Relaxed structures from a DFT study of these cases:
- a regular C-C bond with added F near the interface of SiO2 on the polar faces of 4H-SiC (model 4)
- a regular C-C bond near the interface of SiO2 on the polar faces of 4H-SiC (model 4)

They can include metastable forms and reference structures, such as a clean host or a free molecule. Learned potentials proposed many of the starting structures, and made any amorphous part.

A periodic cell (C92FH8O62Si118, charge +1), relaxed in r2SCAN:
281
Lattice="11.0972 0 0 -0.4268 11.089 0 -0.2095 -0.4619 25.8273" pbc="T T T"
C 10.218 9.206 0.527
C 6.713 1.921 0.647
C 8.891 4.125 0.607
C 7.177 9.957 0.64
C 1.652 0.383 0.671
C 9.747 1.12 0.668
C 0.765 3.335 0.675
C -0.039 6.277 0.749
C 2.183 8.557 0.749
C 4.177 10.662 0.708
C 3.759 2.573 0.789
C 5.925 4.723 0.773
C 2.946 5.535 0.763
C 8.054 7.025 0.76
C 5.065 7.734 0.796
Si 6.313 0.149 1.194
Si 8.457 2.377 1.233
Si 8.926 10.45 1.196
Si 3.35 0.839 1.341
Si 0.371 1.61 1.281
Si 2.476 3.818 1.328
Si 10.597 4.566 1.314
Si 7.632 5.3 1.343
Si 4.644 6.006 1.337
Si 1.681 6.787 1.292
Si 9.773 7.517 1.288
Si 6.769 8.224 1.33
Si 0.805 9.744 1.284
Si 5.432 3.067 1.454
Si 3.843 8.971 1.49
C 6.348 0.123 3.139
C 8.477 2.352 3.146
C 8.92 10.453 3.122
C 3.362 0.845 3.242
C 0.404 1.607 3.162
C 2.492 3.815 3.237
C 10.605 4.554 3.219
C 7.628 5.287 3.243
C 4.656 6.018 3.248
C 1.664 6.789 3.212
C 9.767 7.52 3.204
C 6.773 8.228 3.218
C 0.799 9.724 3.197
C 5.453 3.082 3.284
C 3.813 8.985 3.331
Si 9.804 1.114 3.7
Si 7.199 9.95 3.736
Si 1.651 0.361 3.84
Si 6.75 1.862 3.755
Si 0.79 3.325 3.844
Si 8.908 4.055 3.846
Si -0.051 6.287 3.836
Si 10.188 9.236 3.823
Si 3.757 2.575 3.885
Si 5.925 4.8 3.887
Si 2.934 5.541 3.852
Si 8.066 7.015 3.852
Si 5.084 7.738 3.895
Si 2.077 8.497 3.87
Si 4.231 10.724 3.868
C 9.807 1.108 5.568
C 6.748 1.854 5.635
C 1.645 0.365 5.744
C 0.789 3.312 5.744
C 2.932 5.539 5.747
C -0.059 6.278 5.738
C 10.182 9.242 5.734
C 7.195 9.952 5.66
Si 8.061 0.609 5.83
C 3.784 2.573 5.771
C 8.906 4.042 5.754
C 5.929 4.788 5.774
C 8.056 7.016 5.753
C 5.08 7.752 5.778
C 2.072 8.501 5.76
C 4.226 10.721 5.766
Si 5.081 1.347 6.391
Si 2.072 2.092 6.39
Si 10.185 2.805 6.371
Si 7.205 3.545 6.389
Si 4.212 4.304 6.387
Si 1.22 5.042 6.373
Si 9.334 5.775 6.383
Si 6.35 6.515 6.404
Si 3.358 7.263 6.389
Si 0.364 8.005 6.384
Si 8.482 8.747 6.369
Si 5.499 9.486 6.391
Si 2.506 10.227 6.388
Si 10.599 10.971 6.356
F 8.274 0.915 7.422
C 11.01 -0.101 8.287
C 5.098 1.346 8.314
C 2.078 2.101 8.284
C 10.177 2.786 8.318
C 7.205 3.528 8.317
C 4.216 4.299 8.274
C 1.217 5.04 8.266
C 9.325 5.769 8.283
C 6.337 6.512 8.296
C 3.356 7.264 8.282
C 0.357 8.011 8.285
C 8.464 8.755 8.282
C 5.51 9.487 8.309
C 2.51 10.232 8.288
Si 1.656 0.384 8.909
C 8.049 0.604 8.898
Si 3.788 2.584 8.912
Si 0.795 3.329 8.933
Si 5.912 4.785 8.925
Si 2.932 5.525 8.892
Si -0.06 6.267 8.899
Si 8.04 7.003 8.906
Si 5.057 7.751 8.931
Si 2.079 8.5 8.906
Si 10.176 9.254 8.912
Si 8.916 4.044 8.952
Si 4.216 10.71 8.954
Si 6.707 1.899 9.122
Si 7.185 9.887 9.059
Si 9.847 1.112 9.151
C 1.665 0.397 10.787
C 3.794 2.579 10.791
C 0.794 3.341 10.839
C 5.908 4.786 10.815
C 2.938 5.517 10.76
C -0.054 6.27 10.774
C 8.035 7.013 10.78
C 5.058 7.767 10.83
C 2.081 8.5 10.785
C 10.182 9.262 10.798
C 8.922 4.058 10.865
C 7.208 9.967 10.937
C 4.219 10.708 10.866
C 9.793 1.102 11.002
C 6.756 1.871 10.975
Si 2.524 3.794 11.441
Si 7.611 5.286 11.446
Si 4.624 6.031 11.419
Si 1.665 6.752 11.372
Si 9.762 7.512 11.357
Si 0.813 9.759 11.39
Si 3.371 0.882 11.464
Si 0.407 1.62 11.504
Si 5.446 3.084 11.525
Si 10.629 4.585 11.526
Si 6.77 8.232 11.492
Si 3.76 8.977 11.505
Si 6.34 0.118 11.556
Si 8.492 2.36 11.58
Si 8.93 10.437 11.606
C 1.7 6.7 13.213
C 9.753 7.513 13.176
C 0.851 9.81 13.235
C 0.378 1.623 13.345
C 2.636 3.677 13.345
C 7.572 5.274 13.329
C 4.605 6.035 13.29
C 6.35 0.12 13.439
C 3.409 1.034 13.385
C 5.302 3.027 13.425
C 6.779 8.236 13.372
C 8.472 2.364 13.483
C 10.655 4.61 13.539
C 3.739 8.98 13.48
C 8.928 10.414 13.613
C 3.772 2.585 13.829
Si 1.685 0.423 13.927
Si 5.813 4.786 13.945
Si 2.937 5.471 13.901
Si 8.104 7.012 13.863
Si 0.875 3.299 14.021
Si 0.009 6.481 13.966
Si 5.084 7.709 13.971
Si 1.907 8.427 13.957
Si 10.36 9.102 13.988
Si 4.188 10.756 14.018
Si 9.797 1.115 14.071
Si 6.729 1.865 14.062
Si 8.866 4.119 14.075
Si 7.137 9.932 14.123
H 3.736 2.594 14.922
C 0.394 8.01 15.183
O 2.813 5.452 15.528
O 8.431 6.981 15.471
O 1.522 0.453 15.573
O 5.647 4.914 15.569
O 5.339 7.509 15.587
O 10.079 1.223 15.698
O 6.921 1.91 15.683
O 0.908 3.04 15.663
O 8.583 4.355 15.69
O 6.752 9.848 15.741
O 4.234 10.667 15.656
Si 0.498 1.554 16.233
H 0.402 8.062 16.265
Si 8.435 5.752 16.537
Si 5.587 6.218 16.557
Si 5.431 10.2 16.659
Si 2.875 5.499 17.142
Si 6.701 1.84 17.279
O 7.024 6.041 17.339
O 9.762 5.739 17.436
O 1.42 6.103 17.54
O 4.278 6.27 17.515
O 6.235 0.345 17.618
O 5.484 2.845 17.592
O 0.603 1.48 17.816
O 4.842 9.173 17.783
O 3.164 4.102 17.905
O 8.002 2.037 18.232
Si -0.04 6.215 18.256
O -0.363 7.775 18.573
Si 4.434 3.426 18.668
O 10.484 10.392 19.148
Si 0.234 0.88 19.266
Si 4.569 9.613 19.335
O 3.929 -0.265 19.474
O 3.712 2.288 19.51
O 0.035 5.241 19.567
Si -0.023 8.961 19.617
O 5.37 4.315 19.673
O 1.581 9.015 19.75
O 10.111 1.791 19.833
Si 8.493 1.986 19.793
O 5.963 9.985 20
O 1.571 0.918 20.178
Si 3.19 0.96 20.214
O 2.238 6.476 20.231
O 4.023 8.367 20.22
O 7.919 3.398 20.39
Si 2.516 8.027 20.627
O 7.942 0.774 20.731
Si 6.427 3.891 20.842
Si 1.083 5.452 20.761
O 8.269 9.295 20.932
O 10.584 8.48 21.087
Si 7.068 10.352 21.074
O 1.829 4.155 21.39
O 5.806 2.583 21.56
O 8.557 6.752 21.683
O 3.645 1.07 21.776
Si 9.152 8.255 21.779
O 6.521 5.135 21.868
O 0.394 6.16 22.045
O 2.127 8.217 22.206
Si 4.581 2.16 22.5
O 6.545 10.078 22.588
Si 7.481 6.108 22.716
O 3.818 3.522 22.933
Si 2.472 4.377 22.881
Si 1.393 7.016 23.027
O 2.63 5.956 23.292
O 6.628 7.375 23.349
O 9.185 8.534 23.392
Si 6.241 8.94 23.701
O 5.215 1.541 23.866
O 8.245 5.189 23.858
O 4.636 9.02 23.928
O 7.669 2.557 24.014
O -0.026 10.05 24.044
O 2.967 -0.354 24.107
O 0.984 1.426 24.082
O 10.136 3.276 24.056
O 1.506 3.919 24.069
O 0.337 7.454 24.178
Si 8.665 3.747 24.536
Si 10.377 8.666 24.488
Si 1.47 -0.004 24.638
Si 0.483 2.853 24.654
Si 6.284 2.288 24.82
Si 3.46 9.618 24.843
O 7.044 9.456 25.018
O 5.757 3.852 25.181
O 2.452 8.322 25.187
H 9.548 0.667 25.395
H 3.597 2.119 25.521
H 2.767 5.088 25.499
H -0.248 5.802 25.482
H 7.822 6.552 25.496
H 4.78 7.273 25.531

A periodic cell (C92FH8O62Si118, charge +1), relaxed in r2SCAN:
281
Lattice="11.0972 0 0 -0.4268 11.089 0 -0.2095 -0.4619 25.8273" pbc="T T T"
C 10.234 9.196 0.54
C 8.904 4.1 0.637
C 1.671 0.375 0.695
C 9.76 1.105 0.705
C 6.732 1.899 0.685
C 0.783 3.314 0.7
C 7.195 9.945 0.667
C 4.202 10.648 0.733
C 3.793 2.559 0.831
C 5.94 4.695 0.812
C 2.965 5.516 0.773
C -0.023 6.259 0.753
C 8.068 7.006 0.772
C 5.084 7.714 0.81
C 2.202 8.543 0.756
Si 6.336 0.134 1.243
Si 8.943 10.437 1.231
Si 0.379 1.591 1.319
Si 8.471 2.352 1.285
Si 2.499 3.8 1.347
Si 10.612 4.549 1.33
Si 1.699 6.771 1.294
Si 9.789 7.501 1.29
Si 6.788 8.211 1.347
Si 0.825 9.73 1.293
Si 3.373 0.824 1.362
Si 7.648 5.282 1.362
Si 4.662 5.987 1.354
Si 5.471 3.034 1.52
Si 3.862 8.955 1.502
C 6.377 0.108 3.192
C 0.401 1.583 3.208
C 8.498 2.326 3.209
C 10.619 4.538 3.233
C 1.68 6.775 3.214
C 9.783 7.503 3.205
C 6.793 8.22 3.232
C 0.819 9.71 3.202
C 8.938 10.438 3.157
C 3.385 0.832 3.257
C 2.513 3.798 3.253
C 7.643 5.269 3.258
C 4.672 5.999 3.26
C 3.832 8.974 3.342
C 5.508 3.035 3.364
Si 1.675 0.347 3.844
Si 9.797 1.082 3.793
Si -0.036 6.273 3.835
Si 10.209 9.217 3.826
Si 7.226 9.941 3.794
Si 6.815 1.806 3.893
Si 3.782 2.559 3.906
Si 0.804 3.308 3.855
Si 8.92 4.039 3.869
Si 5.942 4.784 3.906
Si 2.947 5.529 3.856
Si 8.08 6.999 3.852
Si 5.103 7.726 3.897
Si 2.096 8.485 3.87
Si 4.256 10.715 3.885
C 1.69 0.352 5.738
C 9.822 1.073 5.684
C 0.799 3.304 5.748
C -0.047 6.266 5.736
C 8.07 6.986 5.748
C 10.21 9.218 5.729
C 7.228 9.912 5.681
C 6.838 1.792 5.835
C 3.799 2.571 5.789
C 8.911 4.031 5.774
C 5.931 4.79 5.786
C 2.937 5.536 5.75
C 5.087 7.746 5.777
C 2.091 8.494 5.759
C 4.255 10.722 5.781
Si 8.161 0.495 6.263
Si 5.093 1.35 6.423
Si 2.08 2.084 6.384
Si 10.193 2.795 6.379
Si 7.202 3.565 6.431
Si 4.212 4.309 6.39
Si 1.226 5.034 6.369
Si 9.348 5.759 6.38
Si 6.356 6.522 6.4
Si 3.369 7.259 6.385
Si 0.386 7.988 6.376
Si 8.508 8.703 6.353
Si 5.525 9.477 6.386
Si 2.541 10.217 6.386
Si -0.428 10.935 6.351
C 8.438 0.215 8.133
C 5.003 1.393 8.333
C 2.039 2.106 8.278
C 10.15 2.775 8.294
C 7.115 3.728 8.344
C 4.186 4.334 8.28
C 1.205 5.037 8.261
C 9.33 5.757 8.278
C 6.322 6.597 8.291
C 3.358 7.273 8.279
C 0.385 7.985 8.276
C 8.519 8.694 8.26
C 5.516 9.519 8.3
C 2.56 10.224 8.283
C -0.354 10.908 8.254
F 7.721 1.488 8.53
Si 1.721 0.364 8.899
Si 9.949 1.004 8.935
Si 3.7 2.631 8.914
Si 0.759 3.334 8.916
Si 5.85 4.925 8.933
Si 2.904 5.548 8.892
Si -0.062 6.261 8.892
Si 8.05 6.992 8.896
Si 5.042 7.802 8.926
Si 2.09 8.503 8.9
Si 10.22 9.22 8.892
Si 8.889 4.058 8.95
Si 7.23 9.848 8.962
Si 4.23 10.727 8.96
Si 6.397 2.225 9.144
C 1.655 0.406 10.769
C 9.729 1.09 10.827
C 3.753 2.61 10.791
C 0.76 3.354 10.816
C 8.894 4.08 10.848
C 5.866 4.832 10.822
C 2.909 5.538 10.761
C -0.072 6.28 10.767
C 8.018 7.029 10.767
C 5.034 7.795 10.824
C 2.068 8.512 10.779
C 10.176 9.263 10.772
C 7.194 10.003 10.845
C 6.699 1.915 10.919
C 4.195 10.729 10.859
Si 9.744 7.523 11.342
Si 0.353 1.621 11.424
Si 2.482 3.818 11.438
Si 7.582 5.31 11.437
Si 4.587 6.067 11.427
Si 1.641 6.77 11.373
Si 0.798 9.768 11.372
Si 6.32 0.143 11.497
Si 3.346 0.904 11.458
Si 8.464 2.369 11.495
Si 5.396 3.13 11.537
Si 10.601 4.598 11.51
Si 6.753 8.265 11.452
Si 3.739 8.999 11.504
Si 8.906 10.452 11.526
C 1.675 6.718 13.214
C 9.731 7.527 13.158
C 0.829 9.82 13.212
C 0.33 1.629 13.276
C 2.601 3.694 13.338
C 7.544 5.293 13.315
C 4.575 6.059 13.294
C 6.76 8.262 13.337
C 6.331 0.143 13.389
C 3.38 1.054 13.373
C 8.446 2.372 13.415
C 5.273 3.048 13.425
C 10.626 4.625 13.514
C 3.717 9.002 13.476
C 8.903 10.432 13.548
C 3.737 2.602 13.822
Si 8.082 7.032 13.844
Si 1.646 0.437 13.886
Si 5.789 4.811 13.94
Si 2.908 5.487 13.904
Si 9.761 1.124 14.016
Si 6.713 1.88 14.032
Si 0.833 3.304 13.984
Si 8.841 4.13 14.04
Si -0.019 6.499 13.957
Si 5.068 7.734 13.961
Si 1.882 8.447 13.952
Si 10.332 9.122 13.956
Si 4.17 10.781 13.997
Si 7.119 9.958 14.078
H 3.7 2.61 14.914
C 0.359 8.035 15.171
O 1.471 0.461 15.529
O 2.797 5.452 15.53
O 8.416 6.988 15.452
O 10.032 1.227 15.645
O 0.858 3.034 15.623
O 5.631 4.932 15.562
O 5.35 7.529 15.572
O 4.235 10.706 15.635
O 6.923 1.926 15.652
O 8.57 4.36 15.661
O 6.745 9.882 15.699
Si 0.446 1.552 16.198
H 0.357 8.09 16.253
Si 8.43 5.756 16.516
Si 5.583 6.239 16.547
Si 5.432 10.229 16.635
Si 2.872 5.511 17.145
Si 6.714 1.862 17.256
O 7.022 6.048 17.324
O 9.761 5.737 17.414
O 1.413 6.109 17.539
O 4.271 6.297 17.5
O 6.241 0.369 17.597
O 5.506 2.878 17.577
O 0.553 1.469 17.78
O 4.849 9.197 17.757
O 3.179 4.12 17.911
O 8.014 2.046 18.216
Si -0.05 6.21 18.254
O -0.384 7.765 18.583
Si 4.453 3.437 18.664
O 10.489 10.386 19.146
Si 0.231 0.877 19.247
Si 4.574 9.607 19.319
O 3.936 -0.273 19.478
O 3.744 2.277 19.487
O 0.032 5.232 19.562
Si -0.025 8.955 19.62
O 5.38 4.317 19.684
O 1.58 8.998 19.734
O 10.111 1.783 19.83
Si 8.492 1.976 19.784
O 5.967 9.963 19.996
O 1.583 0.933 20.135
Si 3.202 0.964 20.204
O 2.242 6.458 20.22
O 4.024 8.347 20.181
O 7.914 3.382 20.393
Si 2.521 8.012 20.609
O 7.936 0.757 20.713
Si 1.083 5.442 20.758
Si 6.431 3.889 20.858
O 8.271 9.276 20.932
O -0.505 8.487 21.098
Si 7.071 10.335 21.073
O 1.824 4.146 21.398
O 5.8 2.592 21.587
O 8.583 6.744 21.716
O 3.642 1.079 21.77
Si 9.163 8.254 21.794
O 6.539 5.136 21.878
O 0.399 6.163 22.038
O 2.143 8.209 22.189
Si 4.576 2.155 22.523
O 6.559 10.064 22.592
Si 7.501 6.096 22.742
Si 2.458 4.371 22.895
O 3.797 3.506 22.965
Si 1.401 7.017 23.02
O 2.632 5.952 23.29
O 6.655 7.367 23.38
O 9.197 8.553 23.402
Si 6.264 8.936 23.721
O 5.214 1.529 23.886
O 8.254 5.159 23.879
O 4.657 9.011 23.943
O 7.667 2.532 24.043
O 2.992 -0.362 24.131
O 1.032 1.429 24.1
O 10.136 3.23 24.085
O 1.478 3.938 24.081
O -0.008 10.058 24.066
O 0.35 7.462 24.172
Si 10.392 8.672 24.5
Si 8.669 3.715 24.564
Si 1.496 -0.006 24.663
Si 0.494 2.839 24.678
Si 6.286 2.261 24.855
Si 3.486 9.609 24.864
O 7.053 9.47 25.04
O 5.756 3.819 25.223
O 2.474 8.313 25.197
H 9.552 0.661 25.432
H 2.791 5.063 25.509
H -0.233 5.778 25.485
H 7.828 6.529 25.508
H 4.8 7.253 25.545
H 3.656 2.116 25.565

A periodic cell (C92FH8O62Si118, net moment 1 μB), relaxed in r2SCAN:
281
Lattice="11.0972 0 0 -0.4268 11.089 0 -0.2095 -0.4619 25.8273" pbc="T T T"
C 10.219 9.223 0.542
C 8.886 4.127 0.601
C 1.656 0.393 0.681
C 9.743 1.121 0.675
C 6.715 1.919 0.659
C 0.771 3.332 0.668
C 2.955 5.556 0.731
C -0.038 6.293 0.728
C 8.052 7.057 0.748
C 7.18 9.972 0.673
C 4.185 10.668 0.728
C 3.786 2.571 0.787
C 5.919 4.723 0.767
C 5.077 7.748 0.814
C 2.188 8.566 0.755
Si 6.318 0.157 1.243
Si 8.454 2.37 1.247
Si 8.925 10.463 1.238
Si 0.358 1.605 1.294
Si 2.507 3.83 1.282
Si 10.601 4.581 1.285
Si 7.62 5.328 1.301
Si 4.649 6.017 1.339
Si 1.684 6.794 1.287
Si 9.775 7.528 1.291
Si 0.811 9.752 1.297
Si 3.355 0.847 1.357
Si 6.776 8.25 1.37
Si 5.456 3.064 1.489
Si 3.846 8.977 1.507
C 6.352 0.134 3.186
C 0.374 1.595 3.18
C 8.471 2.348 3.156
C 2.538 3.832 3.17
C 10.608 4.563 3.172
C 7.601 5.332 3.179
C 4.659 6.031 3.244
C 1.665 6.792 3.204
C 9.768 7.53 3.203
C 0.8 9.728 3.204
C 8.917 10.465 3.17
C 3.36 0.853 3.251
C 5.491 3.068 3.327
C 6.78 8.272 3.255
C 3.812 8.992 3.341
Si 0.844 3.335 3.736
Si 8.864 4.096 3.739
Si 9.757 1.109 3.784
Si 2.942 5.549 3.842
Si -0.051 6.287 3.83
Si 10.191 9.242 3.845
Si 7.205 9.996 3.844
Si 1.647 0.364 3.85
Si 6.787 1.837 3.867
Si 3.773 2.583 3.886
Si 5.928 4.812 3.886
Si 8.061 7.036 3.853
Si 5.091 7.752 3.908
Si 2.078 8.498 3.877
Si 4.231 10.732 3.89
C 0.885 3.309 5.571
C 8.82 4.088 5.574
C 1.649 0.36 5.748
C 9.765 1.133 5.734
C 2.941 5.545 5.737
C -0.061 6.267 5.734
C 8.053 7.027 5.748
C 10.184 9.251 5.742
C 7.212 9.999 5.748
C 6.784 1.835 5.765
C 3.787 2.58 5.769
C 5.928 4.807 5.77
C 5.08 7.761 5.783
C 2.071 8.497 5.762
C 4.224 10.725 5.774
Si 10.209 2.916 5.957
Si 11.042 -0.114 6.393
Si 8.062 0.625 6.415
Si 5.074 1.352 6.411
Si 2.071 2.093 6.365
Si 7.21 3.564 6.378
Si 4.218 4.311 6.386
Si 1.238 5.026 6.358
Si 9.313 5.77 6.368
Si 6.351 6.527 6.408
Si 3.362 7.264 6.391
Si 0.361 7.998 6.386
Si 8.478 8.751 6.386
Si 5.505 9.492 6.408
Si 2.509 10.223 6.393
F 10.444 3.887 7.234
C -0.065 -0.136 8.293
C 8.054 0.595 8.319
C 5.075 1.346 8.311
C 2.055 2.105 8.276
C 7.234 3.557 8.303
C 4.228 4.298 8.273
C 1.25 5.024 8.284
C 9.302 5.772 8.302
C 6.335 6.52 8.298
C 3.36 7.26 8.283
C 0.362 7.992 8.285
C 8.47 8.74 8.288
C 5.496 9.482 8.312
C 2.506 10.226 8.289
Si 1.649 0.378 8.905
Si 3.784 2.582 8.904
C 10.172 2.738 8.913
Si 5.928 4.787 8.918
Si 2.946 5.523 8.9
Si -0.059 6.247 8.895
Si 8.036 7.011 8.918
Si 5.058 7.757 8.929
Si 2.078 8.492 8.902
Si 10.178 9.228 8.912
Si 4.212 10.708 8.947
Si 9.734 1.003 9.047
Si 6.786 1.839 8.953
Si 0.824 3.325 9.048
Si 7.202 9.965 8.953
Si 8.894 4.062 9.069
C 1.657 0.388 10.782
C 3.793 2.572 10.785
C 5.912 4.781 10.812
C 2.946 5.508 10.772
C -0.055 6.252 10.779
C 8.028 7.009 10.793
C 5.054 7.758 10.828
C 2.078 8.488 10.784
C 10.181 9.238 10.799
C 6.785 1.839 10.859
C 0.83 3.342 10.931
C 7.206 9.969 10.864
C 4.211 10.7 10.858
C 9.737 1.037 10.956
C 8.894 4.08 10.959
Si 4.626 6.022 11.417
Si 1.665 6.739 11.371
Si 9.759 7.496 11.359
Si 0.807 9.747 11.381
Si 6.352 0.112 11.501
Si 3.365 0.876 11.453
Si 0.368 1.593 11.473
Si 5.473 3.054 11.465
Si 2.55 3.788 11.478
Si 7.592 5.297 11.484
Si 6.769 8.246 11.458
Si 3.758 8.969 11.495
Si 8.481 2.331 11.553
Si 10.629 4.58 11.561
Si 8.907 10.407 11.586
C 1.698 6.687 13.215
C 9.752 7.495 13.181
C 0.847 9.794 13.227
C 0.357 1.599 13.327
C 4.605 6.026 13.29
C 6.351 0.113 13.404
C 3.405 1.023 13.375
C 5.32 3.007 13.389
C 2.656 3.664 13.372
C 7.556 5.278 13.362
C 6.777 8.239 13.351
C 8.465 2.346 13.47
C 3.737 8.97 13.475
C 10.654 4.601 13.563
C 8.92 10.39 13.607
C 3.792 2.567 13.823
Si 1.675 0.408 13.908
Si 5.807 4.77 13.939
Si 2.938 5.463 13.906
Si 8.097 7.014 13.866
Si 6.73 1.851 14.04
Si 0.874 3.277 14.011
Si 0.009 6.47 13.975
Si 5.087 7.702 13.956
Si 1.906 8.417 13.95
Si 10.354 9.089 13.981
Si 4.189 10.748 13.993
Si 9.783 1.093 14.055
Si 8.858 4.107 14.072
Si 7.132 9.927 14.101
H 3.786 2.565 14.917
C 0.395 8.004 15.184
O 2.799 5.467 15.535
O 8.426 6.984 15.48
O 1.51 0.431 15.559
O 5.613 4.884 15.568
O 5.35 7.493 15.575
O 4.236 10.672 15.638
O 10.064 1.202 15.688
O 6.9 1.906 15.67
O 0.903 3.012 15.655
O 8.581 4.342 15.695
O 6.746 9.85 15.726
Si 0.484 1.53 16.215
H 0.404 8.063 16.265
Si 8.429 5.743 16.529
Si 5.578 6.199 16.542
Si 5.428 10.204 16.64
Si 2.869 5.506 17.144
Si 6.692 1.839 17.265
O 7.013 6.016 17.329
O 9.751 5.736 17.442
O 4.276 6.271 17.512
O 6.231 0.343 17.611
O 5.478 2.842 17.598
O 1.413 6.106 17.554
O 0.591 1.461 17.802
O 4.841 9.18 17.774
O 3.158 4.109 17.911
O 7.99 2.037 18.227
Si -0.052 6.214 18.258
O -0.38 7.772 18.586
Si 4.429 3.43 18.667
O 10.47 10.391 19.155
Si 0.224 0.879 19.256
Si 4.563 9.62 19.323
O 3.919 -0.261 19.463
O 3.706 2.293 19.513
O 0.025 5.245 19.574
Si -0.034 8.962 19.623
O 5.363 4.32 19.676
O 1.57 9.017 19.747
O 10.101 1.793 19.824
Si 8.481 1.984 19.787
O 5.946 9.993 20.014
O 1.562 0.922 20.169
Si 3.182 0.963 20.209
O 2.234 6.48 20.229
O 4.015 8.37 20.202
O 7.904 3.393 20.392
Si 2.511 8.032 20.62
O 7.938 0.771 20.73
Si 6.417 3.897 20.848
Si 1.078 5.46 20.763
O 8.256 9.287 20.932
O 10.579 8.494 21.099
Si 7.06 10.351 21.082
O 1.823 4.163 21.39
O 5.786 2.599 21.575
O 8.566 6.757 21.706
O 3.639 1.065 21.77
Si 9.149 8.265 21.794
O 6.521 5.15 21.864
O 0.395 6.174 22.047
O 2.133 8.225 22.2
Si 4.564 2.155 22.511
O 6.557 10.08 22.603
Si 7.483 6.108 22.73
Si 2.452 4.382 22.888
O 3.782 3.503 22.956
Si 1.394 7.031 23.029
O 2.628 5.964 23.288
O 6.638 7.38 23.367
O 9.182 8.56 23.402
Si 6.252 8.948 23.726
O 5.206 1.525 23.866
O 8.241 5.172 23.858
O 4.646 9.028 23.94
O 7.647 2.548 24.015
O 10.118 3.23 24.05
O 2.978 -0.354 24.119
O 1.026 1.44 24.074
O 1.456 3.953 24.06
O -0.026 10.075 24.054
O 0.337 7.483 24.171
Si 8.655 3.725 24.537
Si 10.376 8.692 24.503
Si 1.484 0.007 24.652
Si 0.476 2.846 24.651
Si 6.268 2.274 24.833
Si 3.473 9.625 24.864
O 7.044 9.47 25.045
O 5.719 3.83 25.18
O 2.461 8.33 25.193
H 9.536 0.649 25.402
H 3.66 2.088 25.523
H 2.79 5.147 25.47
H -0.247 5.836 25.461
H 7.813 6.638 25.486
H 4.81 7.298 25.549
